Relaxed structures from a DFT study of O2 adsorbed on bare cubic TaN(100), distorted

They can include metastable forms and reference structures, such as a clean host or a free molecule. Learned potentials proposed many of the starting structures, and made any amorphous part.

A slab (48 N, 2 O and 48 Ta atoms, net moment 0.8 μB), relaxed in r2SCAN+rVV10 with the first 32 atoms held:
98
Lattice="12.4087 0 0 0 12.4087 0 0 0 22" pbc="T T F"
N 0 0 5
N 3.102 0 5
N 6.204 0 5
N 9.306 0 5
Ta 1.551 1.551 5
Ta 4.653 1.551 5
Ta 7.755 1.551 5
Ta 10.858 1.551 5
N 0 3.102 5
N 3.102 3.102 5
N 6.204 3.102 5
N 9.306 3.102 5
Ta 1.551 4.653 5
Ta 4.653 4.653 5
Ta 7.755 4.653 5
Ta 10.858 4.653 5
N 0 6.204 5
N 3.102 6.204 5
N 6.204 6.204 5
N 9.306 6.204 5
Ta 1.551 7.755 5
Ta 4.653 7.755 5
Ta 7.755 7.755 5
Ta 10.858 7.755 5
N 0 9.306 5
N 3.102 9.306 5
N 6.204 9.306 5
N 9.306 9.306 5
Ta 1.551 10.858 5
Ta 4.653 10.858 5
Ta 7.755 10.858 5
Ta 10.858 10.858 5
Ta 6.369 0.006 7.114
N 10.92 1.365 7.12
N 1.512 1.747 7.107
N 7.759 1.729 7.146
Ta 6.072 3.112 7.133
N 1.522 4.477 7.115
N 7.762 4.483 7.105
N 4.66 4.823 7.112
N 10.853 4.864 7.079
Ta 0.195 6.207 7.141
Ta 6.373 6.208 7.094
N 4.657 7.593 7.12
N 10.86 7.556 7.104
N 1.517 7.939 7.105
N 7.758 7.936 7.111
Ta 6.072 9.302 7.133
N 1.511 10.672 7.12
N 4.683 11.034 7.145
N 10.918 11.053 7.106
Ta 0.232 0.005 7.155
Ta 2.978 0.004 7.183
Ta 9.224 0.002 7.229
N 4.683 1.383 7.162
Ta 3.201 3.099 7.232
Ta 9.453 3.116 7.229
Ta 12.217 3.12 7.155
Ta 2.958 6.207 7.186
Ta 3.198 9.314 7.227
Ta 9.448 9.298 7.23
Ta 12.213 9.302 7.155
N 7.756 10.69 7.165
Ta 9.117 6.21 7.27
Ta 7.884 1.443 9.24
Ta 10.761 1.494 9.223
Ta 1.662 1.624 9.22
Ta 4.533 1.65 9.248
Ta 4.536 4.544 9.215
Ta 1.668 4.582 9.217
Ta 10.828 4.569 9.182
N 6.11 6.206 9.217
Ta 1.674 7.826 9.211
Ta 10.826 7.825 9.193
Ta 4.537 7.862 9.219
Ta 1.66 10.773 9.229
Ta 4.526 10.751 9.243
Ta 10.757 10.905 9.216
Ta 7.88 10.957 9.249
N 0.068 6.206 9.335
N 6.222 -0.001 9.352
N 6.191 3.107 9.373
N 12.396 3.07 9.439
Ta 7.826 4.803 9.438
Ta 7.828 7.604 9.444
N 6.189 9.304 9.376
N 12.394 9.333 9.437
N 0.038 12.406 9.354
N 3.118 6.203 9.528
N 9.513 6.2 9.495
N 9.266 3.112 9.574
N 9.265 9.293 9.58
N 3.13 12.406 9.551
N 3.084 3.097 9.889
N 3.087 9.308 9.903
N 9.357 12.406 9.858
O 7.665 5.471 11.299
O 7.665 6.931 11.302

A slab (48 N, 2 O and 48 Ta atoms), relaxed in r2SCAN+rVV10 with the first 32 atoms held:
98
Lattice="12.4087 0 0 0 12.4087 0 0 0 22" pbc="T T F"
N 0 0 5
N 3.102 0 5
N 6.204 0 5
N 9.306 0 5
Ta 1.551 1.551 5
Ta 4.653 1.551 5
Ta 7.755 1.551 5
Ta 10.858 1.551 5
N 0 3.102 5
N 3.102 3.102 5
N 6.204 3.102 5
N 9.306 3.102 5
Ta 1.551 4.653 5
Ta 4.653 4.653 5
Ta 7.755 4.653 5
Ta 10.858 4.653 5
N 0 6.204 5
N 3.102 6.204 5
N 6.204 6.204 5
N 9.306 6.204 5
Ta 1.551 7.755 5
Ta 4.653 7.755 5
Ta 7.755 7.755 5
Ta 10.858 7.755 5
N 0 9.306 5
N 3.102 9.306 5
N 6.204 9.306 5
N 9.306 9.306 5
Ta 1.551 10.858 5
Ta 4.653 10.858 5
Ta 7.755 10.858 5
Ta 10.858 10.858 5
Ta 0.181 0.009 7.129
N 4.723 1.365 7.113
N 10.901 1.397 7.145
N 1.489 1.759 7.128
N 7.749 1.76 7.105
Ta 3.271 3.071 7.141
Ta 6.004 3.133 7.125
N 1.587 4.456 7.099
N 7.756 4.487 7.131
N 10.814 4.874 7.103
Ta 2.948 6.185 7.145
Ta 6.339 6.18 7.141
N 4.654 7.569 7.108
N 10.885 7.582 7.141
N 7.677 7.956 7.113
Ta 12.28 9.296 7.133
N 7.72 10.672 7.143
N 10.897 11.038 7.123
N 4.674 11.073 7.099
Ta 3.001 0.021 7.235
Ta 6.41 0.017 7.155
Ta 9.194 0.009 7.202
Ta 9.441 3.121 7.237
Ta 12.236 3.15 7.163
N 4.624 4.792 7.194
Ta 0.18 6.197 7.152
Ta 9.153 6.241 7.225
N 1.549 7.891 7.175
Ta 3.227 9.291 7.203
Ta 5.996 9.326 7.161
Ta 9.414 9.31 7.224
N 1.556 10.695 7.151
Ta 1.642 1.467 9.207
Ta 4.56 1.54 9.194
Ta 7.862 1.462 9.204
Ta 10.778 1.58 9.226
Ta 10.783 4.575 9.203
Ta 1.526 4.724 9.162
Ta 7.819 4.684 9.208
Ta 7.839 7.712 9.202
Ta 4.606 7.837 9.182
Ta 10.778 7.785 9.215
Ta 7.831 10.846 9.227
Ta 10.739 10.782 9.209
Ta 4.586 10.901 9.193
Ta 1.666 10.955 9.236
N 6.171 3.121 9.318
N 0.002 3.073 9.448
N 3.088 3.15 9.414
N 3.097 6.233 9.391
N 6.201 6.197 9.393
N 12.382 6.245 9.372
N 6.191 9.324 9.428
N 12.401 9.302 9.372
N 0.013 12.405 9.392
N 6.229 12.404 9.436
N 3.057 9.308 9.506
N 9.252 3.091 9.65
N 9.35 6.188 9.635
N 9.246 9.273 9.699
N 9.355 12.379 9.666
N 3.148 0.018 9.782
Ta 4.655 4.663 9.852
Ta 1.524 7.764 9.887
O 4.682 4.643 11.568
O 1.477 7.726 11.601

A slab (48 N, 2 O and 48 Ta atoms), relaxed in rev-vdW-DF2 with the first 32 atoms held:
98
Lattice="12.4534 0 0 0 12.4534 0 0 0 22.0792" pbc="T T F"
N 0 0 5.018
N 3.113 0 5.018
N 6.226 0 5.018
N 9.339 0 5.018
Ta 1.557 1.557 5.018
Ta 4.67 1.557 5.018
Ta 7.783 1.557 5.018
Ta 10.897 1.557 5.018
N 0 3.113 5.018
N 3.113 3.113 5.018
N 6.226 3.113 5.018
N 9.339 3.113 5.018
Ta 1.557 4.67 5.018
Ta 4.67 4.67 5.018
Ta 7.783 4.67 5.018
Ta 10.897 4.67 5.018
N 0 6.226 5.018
N 3.113 6.226 5.018
N 6.226 6.226 5.018
N 9.339 6.226 5.018
Ta 1.557 7.783 5.018
Ta 4.67 7.783 5.018
Ta 7.783 7.783 5.018
Ta 10.897 7.783 5.018
N 0 9.339 5.018
N 3.113 9.339 5.018
N 6.226 9.339 5.018
N 9.339 9.339 5.018
Ta 1.557 10.897 5.018
Ta 4.67 10.897 5.018
Ta 7.783 10.897 5.018
Ta 10.897 10.897 5.018
N 1.543 4.497 7.147
N 7.787 4.495 7.138
N 4.683 4.834 7.142
N 10.9 4.855 7.124
Ta 6.401 6.227 7.135
N 4.682 7.619 7.142
N 10.901 7.597 7.124
N 1.543 7.956 7.147
N 7.787 7.959 7.138
Ta 0.196 0 7.175
Ta 2.996 0 7.22
Ta 6.38 0 7.159
N 4.692 1.388 7.17
N 10.931 1.374 7.156
N 1.541 1.736 7.152
N 7.787 1.723 7.167
Ta 6.098 3.118 7.177
Ta 12.293 3.113 7.189
Ta 0.177 6.226 7.165
Ta 2.986 6.226 7.221
Ta 9.165 6.226 7.243
Ta 6.098 9.335 7.177
Ta 12.292 9.34 7.188
N 1.54 10.717 7.152
N 7.787 10.73 7.167
N 4.692 11.064 7.17
N 10.932 11.079 7.155
Ta 9.243 0 7.259
Ta 3.224 3.11 7.257
Ta 9.473 3.124 7.258
Ta 3.224 9.343 7.256
Ta 9.473 9.329 7.258
Ta 10.879 4.587 9.236
Ta 10.877 7.865 9.237
Ta 7.878 1.486 9.273
Ta 10.826 1.546 9.269
Ta 1.637 1.596 9.268
Ta 4.569 1.627 9.281
Ta 1.646 4.626 9.257
Ta 4.571 4.578 9.255
N 6.138 6.227 9.271
Ta 1.646 7.827 9.258
Ta 4.571 7.875 9.254
Ta 4.569 10.825 9.281
Ta 1.636 10.857 9.267
Ta 10.826 10.907 9.268
Ta 7.878 10.967 9.274
N 0.034 0 9.423
N 6.23 0 9.411
N 6.221 3.116 9.433
N 0.06 6.226 9.394
N 6.22 9.337 9.433
N 12.448 3.086 9.499
Ta 7.843 4.794 9.47
N 9.513 6.226 9.455
Ta 7.843 7.659 9.47
N 12.447 9.367 9.498
N 3.131 0 9.606
N 9.311 3.123 9.618
N 3.124 6.226 9.569
N 9.311 9.33 9.618
N 9.387 0 9.744
N 3.088 3.103 9.81
N 3.087 9.351 9.81
O 7.735 5.479 11.332
O 7.735 6.972 11.332

A slab (48 N, 2 O and 48 Ta atoms), relaxed in vdW-DF2 with the first 32 atoms held:
98
Lattice="12.7711 0 0 0 12.7711 0 0 0 22.6424" pbc="T T F"
N 0 0 5.146
N 3.193 0 5.146
N 6.385 0 5.146
N 9.578 0 5.146
Ta 1.596 1.596 5.146
Ta 4.789 1.596 5.146
Ta 7.981 1.596 5.146
Ta 11.175 1.596 5.146
N 0 3.193 5.146
N 3.193 3.193 5.146
N 6.385 3.193 5.146
N 9.578 3.193 5.146
Ta 1.596 4.789 5.146
Ta 4.789 4.789 5.146
Ta 7.981 4.789 5.146
Ta 11.175 4.789 5.146
N 0 6.385 5.146
N 3.193 6.385 5.146
N 6.385 6.385 5.146
N 9.578 6.385 5.146
Ta 1.596 7.981 5.146
Ta 4.789 7.981 5.146
Ta 7.981 7.981 5.146
Ta 11.175 7.981 5.146
N 0 9.578 5.146
N 3.193 9.578 5.146
N 6.385 9.578 5.146
N 9.578 9.578 5.146
Ta 1.596 11.175 5.146
Ta 4.789 11.175 5.146
Ta 7.981 11.175 5.146
Ta 11.175 11.175 5.146
N 11.276 1.395 7.318
N 1.527 1.796 7.335
Ta 6.264 3.259 7.325
N 1.512 4.624 7.322
N 11.142 4.997 7.284
Ta 9.332 6.364 7.343
N 11.097 7.773 7.298
N 8.006 8.109 7.343
N 1.565 8.163 7.324
Ta 6.276 9.501 7.327
N 1.535 10.974 7.34
N 11.289 11.366 7.32
Ta 6.587 12.764 7.323
Ta 3.083 0.001 7.389
N 4.863 1.443 7.381
N 7.952 1.785 7.362
Ta 9.719 3.182 7.409
Ta 12.545 3.216 7.412
N 7.979 4.64 7.354
N 4.754 4.969 7.382
Ta 0.167 6.41 7.382
Ta 3.003 6.382 7.422
Ta 6.515 6.382 7.353
N 4.748 7.798 7.372
Ta 12.572 9.542 7.422
Ta 9.741 9.59 7.393
N 7.959 10.972 7.361
N 4.868 11.325 7.375
Ta 0.272 12.767 7.371
Ta 9.523 12.767 7.435
Ta 3.263 3.195 7.462
Ta 3.281 9.587 7.468
Ta 8.161 1.431 9.535
Ta 11.061 1.496 9.512
Ta 1.724 1.73 9.542
Ta 4.621 1.752 9.545
Ta 11.173 4.648 9.456
Ta 1.709 4.7 9.535
Ta 4.596 4.673 9.549
Ta 1.74 8.087 9.543
Ta 4.627 8.112 9.545
Ta 11.292 8.119 9.465
Ta 4.661 11.04 9.54
Ta 1.75 11.062 9.547
Ta 8.169 11.294 9.524
Ta 11.067 11.284 9.513
N 0.033 0.006 9.592
N 6.348 3.231 9.606
N 9.448 6.349 9.562
N 6.438 6.385 9.557
N 12.695 6.389 9.629
N 6.391 9.533 9.607
N 6.474 12.751 9.586
N 9.508 3.229 9.741
N 12.746 3.155 9.737
N 9.553 9.504 9.711
N 3.256 0.004 9.783
N 3.208 6.394 9.821
N 0.011 9.634 9.762
Ta 7.89 4.744 10.176
Ta 7.939 7.997 10.161
N 3.16 3.208 10.311
N 3.194 9.582 10.303
N 9.627 12.762 10.275
O 7.836 4.723 11.923
O 7.895 8.028 11.908

A slab (48 N, 2 O and 48 Ta atoms, net moment 0.4 μB), relaxed in RPBE with the first 32 atoms held:
98
Lattice="12.5552 0 0 0 12.5552 0 0 0 22.2596" pbc="T T F"
N 0 0 5.059
N 3.139 0 5.059
N 6.277 0 5.059
N 9.416 0 5.059
Ta 1.569 1.569 5.059
Ta 4.708 1.569 5.059
Ta 7.846 1.569 5.059
Ta 10.986 1.569 5.059
N 0 3.139 5.059
N 3.139 3.139 5.059
N 6.277 3.139 5.059
N 9.416 3.139 5.059
Ta 1.569 4.708 5.059
Ta 4.708 4.708 5.059
Ta 7.846 4.708 5.059
Ta 10.986 4.708 5.059
N 0 6.277 5.059
N 3.139 6.277 5.059
N 6.277 6.277 5.059
N 9.416 6.277 5.059
Ta 1.569 7.846 5.059
Ta 4.708 7.846 5.059
Ta 7.846 7.846 5.059
Ta 10.986 7.846 5.059
N 0 9.416 5.059
N 3.139 9.416 5.059
N 6.277 9.416 5.059
N 9.416 9.416 5.059
Ta 1.569 10.986 5.059
Ta 4.708 10.986 5.059
Ta 7.846 10.986 5.059
Ta 10.986 10.986 5.059
Ta 0.217 0 7.247
Ta 6.434 0 7.21
N 4.737 1.4 7.231
N 11.043 1.383 7.2
N 7.844 1.739 7.231
N 1.534 1.753 7.198
Ta 6.149 3.148 7.226
Ta 12.376 3.147 7.248
N 1.539 4.538 7.196
N 7.851 4.533 7.187
N 4.716 4.875 7.199
N 10.976 4.905 7.171
Ta 0.177 6.277 7.23
Ta 6.445 6.278 7.193
N 4.716 7.68 7.199
N 10.977 7.651 7.173
N 1.538 8.017 7.196
N 7.851 8.023 7.187
Ta 6.149 9.406 7.225
Ta 12.375 9.409 7.247
N 1.534 10.802 7.197
N 7.844 10.816 7.231
N 4.737 11.156 7.231
N 11.043 11.173 7.2
Ta 3.022 0 7.267
Ta 9.339 0 7.289
Ta 3.23 3.135 7.291
Ta 9.549 3.148 7.304
Ta 3.003 6.277 7.268
Ta 9.224 6.278 7.335
Ta 3.23 9.421 7.29
Ta 9.549 9.408 7.304
Ta 7.978 1.464 9.346
Ta 10.892 1.513 9.332
Ta 1.672 1.651 9.336
Ta 4.579 1.673 9.349
Ta 1.683 4.633 9.325
Ta 4.583 4.599 9.321
Ta 10.961 4.624 9.293
N 6.18 6.277 9.345
Ta 1.683 7.923 9.325
Ta 10.96 7.927 9.293
Ta 4.584 7.956 9.321
Ta 1.672 10.904 9.335
Ta 4.578 10.882 9.349
Ta 10.892 11.04 9.331
Ta 7.977 11.09 9.346
N 0.037 0 9.49
N 6.303 0 9.476
N 6.253 3.143 9.497
N 0.069 6.278 9.46
N 6.253 9.413 9.497
N 12.538 3.109 9.575
Ta 7.913 4.855 9.562
N 3.14 6.278 9.642
N 9.613 6.276 9.575
Ta 7.913 7.701 9.563
N 12.538 9.444 9.573
N 3.159 0 9.667
N 9.386 3.147 9.691
N 9.385 9.407 9.691
N 9.464 -0.001 9.973
N 3.12 3.133 10.011
N 3.12 9.422 10.012
O 7.786 5.526 11.444
O 7.786 7.029 11.444

A slab (48 N and 48 Ta atoms), relaxed in vdW-DF2 with the first 32 atoms held:
96
Lattice="12.7711 0 0 0 12.7711 0 0 0 22.6424" pbc="T T F"
N 0 0 5.146
N 3.193 0 5.146
N 6.385 0 5.146
N 9.578 0 5.146
Ta 1.596 1.596 5.146
Ta 4.789 1.596 5.146
Ta 7.981 1.596 5.146
Ta 11.175 1.596 5.146
N 0 3.193 5.146
N 3.193 3.193 5.146
N 6.385 3.193 5.146
N 9.578 3.193 5.146
Ta 1.596 4.789 5.146
Ta 4.789 4.789 5.146
Ta 7.981 4.789 5.146
Ta 11.175 4.789 5.146
N 0 6.385 5.146
N 3.193 6.385 5.146
N 6.385 6.385 5.146
N 9.578 6.385 5.146
Ta 1.596 7.981 5.146
Ta 4.789 7.981 5.146
Ta 7.981 7.981 5.146
Ta 11.175 7.981 5.146
N 0 9.578 5.146
N 3.193 9.578 5.146
N 6.385 9.578 5.146
N 9.578 9.578 5.146
Ta 1.596 11.175 5.146
Ta 4.789 11.175 5.146
Ta 7.981 11.175 5.146
Ta 11.175 11.175 5.146
Ta 6.517 -0.001 7.325
N 11.231 1.405 7.32
N 1.538 1.787 7.32
Ta 6.254 3.193 7.325
N 1.538 4.598 7.32
N 11.232 4.98 7.32
Ta 6.517 6.385 7.325
N 11.232 7.79 7.32
N 1.538 8.173 7.32
Ta 6.253 9.578 7.325
N 1.538 10.983 7.321
N 11.231 11.366 7.32
Ta 0.241 0 7.376
Ta 3.032 0 7.408
N 4.801 1.429 7.381
N 7.969 1.764 7.382
Ta 9.739 3.193 7.409
Ta 12.529 3.192 7.376
N 7.97 4.621 7.383
N 4.801 4.957 7.382
Ta 0.242 6.385 7.376
Ta 3.032 6.385 7.409
N 4.801 7.814 7.381
N 7.969 8.149 7.382
Ta 9.739 9.578 7.408
Ta 12.529 9.578 7.376
N 7.97 11.006 7.382
N 4.801 11.342 7.382
Ta 9.502 0 7.483
Ta 3.267 3.193 7.483
Ta 9.503 6.385 7.484
Ta 3.267 9.578 7.483
Ta 11.032 1.489 9.531
Ta 1.739 1.704 9.531
Ta 1.738 4.68 9.531
Ta 11.032 4.895 9.531
Ta 11.031 7.874 9.531
Ta 1.739 8.09 9.531
Ta 1.738 11.066 9.531
Ta 11.031 11.281 9.531
N 0.017 0 9.592
N 6.434 0 9.6
Ta 8.132 1.452 9.558
Ta 4.638 1.741 9.557
N 6.336 3.193 9.6
N 12.754 3.192 9.593
Ta 4.638 4.644 9.559
Ta 8.132 4.933 9.558
N 0.016 6.385 9.592
N 6.434 6.386 9.6
Ta 8.132 7.837 9.558
Ta 4.638 8.126 9.558
N 6.336 9.579 9.6
N 12.754 9.578 9.593
Ta 4.638 11.03 9.559
Ta 8.131 11.319 9.558
N 3.227 0 9.8
N 9.543 3.192 9.8
N 3.227 6.385 9.8
N 9.543 9.578 9.8
N 9.605 -0.001 10.276
N 3.165 3.192 10.279
N 9.606 6.385 10.276
N 3.165 9.578 10.278

A slab (48 N and 48 Ta atoms), relaxed in RPBE with the first 32 atoms held:
96
Lattice="12.5552 0 0 0 12.5552 0 0 0 22.2596" pbc="T T F"
N 0 0 5.059
N 3.139 0 5.059
N 6.277 0 5.059
N 9.416 0 5.059
Ta 1.569 1.569 5.059
Ta 4.708 1.569 5.059
Ta 7.846 1.569 5.059
Ta 10.986 1.569 5.059
N 0 3.139 5.059
N 3.139 3.139 5.059
N 6.277 3.139 5.059
N 9.416 3.139 5.059
Ta 1.569 4.708 5.059
Ta 4.708 4.708 5.059
Ta 7.846 4.708 5.059
Ta 10.986 4.708 5.059
N 0 6.277 5.059
N 3.139 6.277 5.059
N 6.277 6.277 5.059
N 9.416 6.277 5.059
Ta 1.569 7.846 5.059
Ta 4.708 7.846 5.059
Ta 7.846 7.846 5.059
Ta 10.986 7.846 5.059
N 0 9.416 5.059
N 3.139 9.416 5.059
N 6.277 9.416 5.059
N 9.416 9.416 5.059
Ta 1.569 10.986 5.059
Ta 4.708 10.986 5.059
Ta 7.846 10.986 5.059
Ta 10.986 10.986 5.059
Ta 6.415 -0.001 7.21
N 4.721 1.399 7.228
N 11.026 1.386 7.191
N 7.834 1.74 7.228
N 1.527 1.752 7.192
Ta 6.139 3.139 7.21
N 1.527 4.524 7.192
N 7.834 4.537 7.229
N 4.72 4.878 7.228
N 11.028 4.891 7.191
Ta 6.415 6.277 7.21
N 4.72 7.676 7.228
N 11.028 7.663 7.191
N 1.526 8.029 7.192
N 7.834 8.017 7.228
Ta 6.139 9.416 7.21
N 1.527 10.802 7.192
N 7.834 10.814 7.229
N 4.72 11.156 7.228
N 11.027 11.168 7.192
Ta 0.203 -0.001 7.251
Ta 3.002 0 7.279
Ta 9.328 -0.001 7.294
Ta 3.225 3.139 7.294
Ta 9.552 3.139 7.279
Ta 12.351 3.138 7.251
Ta 0.204 6.277 7.251
Ta 3.002 6.277 7.279
Ta 9.329 6.277 7.295
Ta 3.225 9.416 7.294
Ta 9.552 9.415 7.279
Ta 12.351 9.416 7.251
Ta 7.975 1.455 9.346
Ta 10.875 1.497 9.329
Ta 1.681 1.643 9.331
Ta 4.58 1.683 9.345
Ta 1.679 4.634 9.33
Ta 4.579 4.594 9.346
Ta 7.975 4.821 9.345
Ta 10.874 4.78 9.33
Ta 7.975 7.733 9.346
Ta 10.874 7.773 9.329
Ta 1.681 7.921 9.33
Ta 4.58 7.96 9.345
Ta 1.68 10.912 9.33
Ta 4.579 10.871 9.346
Ta 7.974 11.098 9.345
Ta 10.874 11.058 9.33
N 0.038 0 9.499
N 6.297 0 9.477
N 6.257 3.139 9.477
N 12.516 3.138 9.501
N 0.038 6.277 9.499
N 6.296 6.277 9.477
N 6.257 9.416 9.477
N 12.516 9.416 9.5
N 3.163 0 9.668
N 9.391 3.138 9.668
N 3.163 6.277 9.668
N 9.391 9.416 9.668
N 9.445 0 10.009
N 3.109 3.138 10.012
N 9.446 6.277 10.01
N 3.109 9.416 10.012

A slab (48 N, 2 O and 48 Ta atoms), relaxed in rev-vdW-DF2 with the first 32 atoms held:
98
Lattice="12.4534 0 0 0 12.4534 0 0 0 22.0792" pbc="T T F"
N 0 0 5.018
N 3.113 0 5.018
N 6.226 0 5.018
N 9.339 0 5.018
Ta 1.557 1.557 5.018
Ta 4.67 1.557 5.018
Ta 7.783 1.557 5.018
Ta 10.897 1.557 5.018
N 0 3.113 5.018
N 3.113 3.113 5.018
N 6.226 3.113 5.018
N 9.339 3.113 5.018
Ta 1.557 4.67 5.018
Ta 4.67 4.67 5.018
Ta 7.783 4.67 5.018
Ta 10.897 4.67 5.018
N 0 6.226 5.018
N 3.113 6.226 5.018
N 6.226 6.226 5.018
N 9.339 6.226 5.018
Ta 1.557 7.783 5.018
Ta 4.67 7.783 5.018
Ta 7.783 7.783 5.018
Ta 10.897 7.783 5.018
N 0 9.339 5.018
N 3.113 9.339 5.018
N 6.226 9.339 5.018
N 9.339 9.339 5.018
Ta 1.557 10.897 5.018
Ta 4.67 10.897 5.018
Ta 7.783 10.897 5.018
Ta 10.897 10.897 5.018
N 4.707 1.378 7.134
N 1.57 4.477 7.109
N 7.786 4.5 7.14
N 10.871 4.866 7.146
N 4.672 7.602 7.111
N 10.921 7.605 7.143
N 1.565 10.734 7.148
N 4.667 11.09 7.144
Ta 0.156 0.001 7.183
Ta 6.396 -0.001 7.196
N 10.925 1.396 7.159
N 1.508 1.744 7.154
N 7.781 1.732 7.154
Ta 3.266 3.095 7.176
Ta 6.05 3.125 7.155
Ta 9.471 3.121 7.249
Ta 12.281 3.134 7.192
N 4.655 4.797 7.217
Ta 0.172 6.227 7.174
Ta 2.971 6.206 7.172
Ta 6.353 6.197 7.174
Ta 9.197 6.25 7.244
N 1.559 7.913 7.207
N 7.721 7.963 7.156
Ta 3.232 9.321 7.218
Ta 9.449 9.336 7.238
Ta 12.336 9.323 7.168
Ta 6.044 9.357 7.191
N 7.759 10.711 7.16
N 10.924 11.052 7.157
Ta 9.231 12.449 7.232
Ta 2.997 0.014 7.258
Ta 4.588 1.554 9.235
Ta 1.546 4.732 9.198
Ta 7.84 4.715 9.243
Ta 10.831 7.82 9.244
Ta 4.641 7.867 9.215
Ta 1.612 1.488 9.256
Ta 7.874 1.48 9.268
Ta 10.817 1.563 9.268
Ta 10.826 4.615 9.254
Ta 7.864 7.764 9.26
Ta 4.624 10.942 9.251
Ta 7.85 10.918 9.271
Ta 10.794 10.878 9.266
Ta 1.641 10.977 9.264
N 6.199 3.131 9.36
N 3.105 3.154 9.447
N 6.223 6.226 9.422
N 3.117 6.251 9.41
N 12.437 6.261 9.402
N 12.451 9.34 9.402
N 6.244 0.002 9.502
N 12.444 3.09 9.476
N 3.079 9.343 9.513
N 6.226 9.364 9.472
N 12.45 12.45 9.469
N 3.141 0.014 9.746
N 9.297 3.107 9.65
N 9.376 6.222 9.656
N 9.302 9.331 9.688
N 9.366 12.438 9.733
Ta 4.673 4.678 9.887
Ta 1.541 7.788 9.912
O 4.695 4.667 11.616
O 1.504 7.757 11.64

A slab (48 N, 2 O and 48 Ta atoms), relaxed in vdW-DF2 with the first 32 atoms held:
98
Lattice="12.7711 0 0 0 12.7711 0 0 0 22.6424" pbc="T T F"
N 0 0 5.146
N 3.193 0 5.146
N 6.385 0 5.146
N 9.578 0 5.146
Ta 1.596 1.596 5.146
Ta 4.789 1.596 5.146
Ta 7.981 1.596 5.146
Ta 11.175 1.596 5.146
N 0 3.193 5.146
N 3.193 3.193 5.146
N 6.385 3.193 5.146
N 9.578 3.193 5.146
Ta 1.596 4.789 5.146
Ta 4.789 4.789 5.146
Ta 7.981 4.789 5.146
Ta 11.175 4.789 5.146
N 0 6.385 5.146
N 3.193 6.385 5.146
N 6.385 6.385 5.146
N 9.578 6.385 5.146
Ta 1.596 7.981 5.146
Ta 4.789 7.981 5.146
Ta 7.981 7.981 5.146
Ta 11.175 7.981 5.146
N 0 9.578 5.146
N 3.193 9.578 5.146
N 6.385 9.578 5.146
N 9.578 9.578 5.146
Ta 1.596 11.175 5.146
Ta 4.789 11.175 5.146
Ta 7.981 11.175 5.146
Ta 11.175 11.175 5.146
Ta 0.147 0.001 7.337
N 4.855 1.425 7.298
N 7.929 1.781 7.317
Ta 12.563 3.15 7.314
Ta 6.138 3.228 7.341
N 1.535 4.602 7.29
N 7.938 4.602 7.315
Ta 0.177 6.435 7.35
N 4.793 7.766 7.29
N 11.168 7.813 7.349
N 7.886 8.146 7.327
Ta 12.689 9.537 7.333
N 7.903 10.971 7.344
N 4.845 11.388 7.328
N 11.171 1.382 7.411
N 1.549 1.78 7.376
Ta 3.341 3.189 7.367
N 4.767 4.944 7.368
N 11.204 4.966 7.376
Ta 3.046 6.367 7.376
Ta 6.56 6.353 7.39
Ta 9.411 6.386 7.402
N 1.639 8.133 7.368
Ta 3.332 9.577 7.42
Ta 6.144 9.575 7.378
N 1.595 11.017 7.367
N 11.214 11.307 7.39
Ta 6.632 12.77 7.376
Ta 9.427 12.751 7.409
Ta 3.113 0.024 7.474
Ta 9.658 3.175 7.463
Ta 9.632 9.566 7.473
Ta 1.729 4.968 9.445
Ta 1.688 1.502 9.531
Ta 4.608 1.576 9.509
Ta 8.113 1.655 9.521
Ta 8.115 4.672 9.499
Ta 8.129 8.041 9.529
Ta 11.045 8.074 9.522
Ta 4.652 8.161 9.484
Ta 8.1 11.008 9.543
Ta 4.664 11.35 9.524
N 0.038 0.014 9.615
N 6.387 0.019 9.588
Ta 11.015 1.694 9.566
N 6.329 3.223 9.578
N 12.71 3.17 9.6
Ta 11.014 4.607 9.551
N 6.412 6.332 9.567
N 0.028 6.429 9.575
N 12.744 9.558 9.623
Ta 10.997 10.999 9.561
Ta 1.753 11.354 9.559
N 3.179 3.296 9.702
N 3.236 6.489 9.711
N 6.356 9.588 9.678
N 9.614 6.354 9.792
N 3.116 9.623 9.792
N 9.601 12.721 9.807
Ta 4.85 4.856 10.189
Ta 1.519 7.995 10.249
N 3.207 0.061 10.254
N 9.545 3.162 10.257
N 9.549 9.53 10.284
O 4.923 4.846 11.936
O 1.427 7.97 11.994
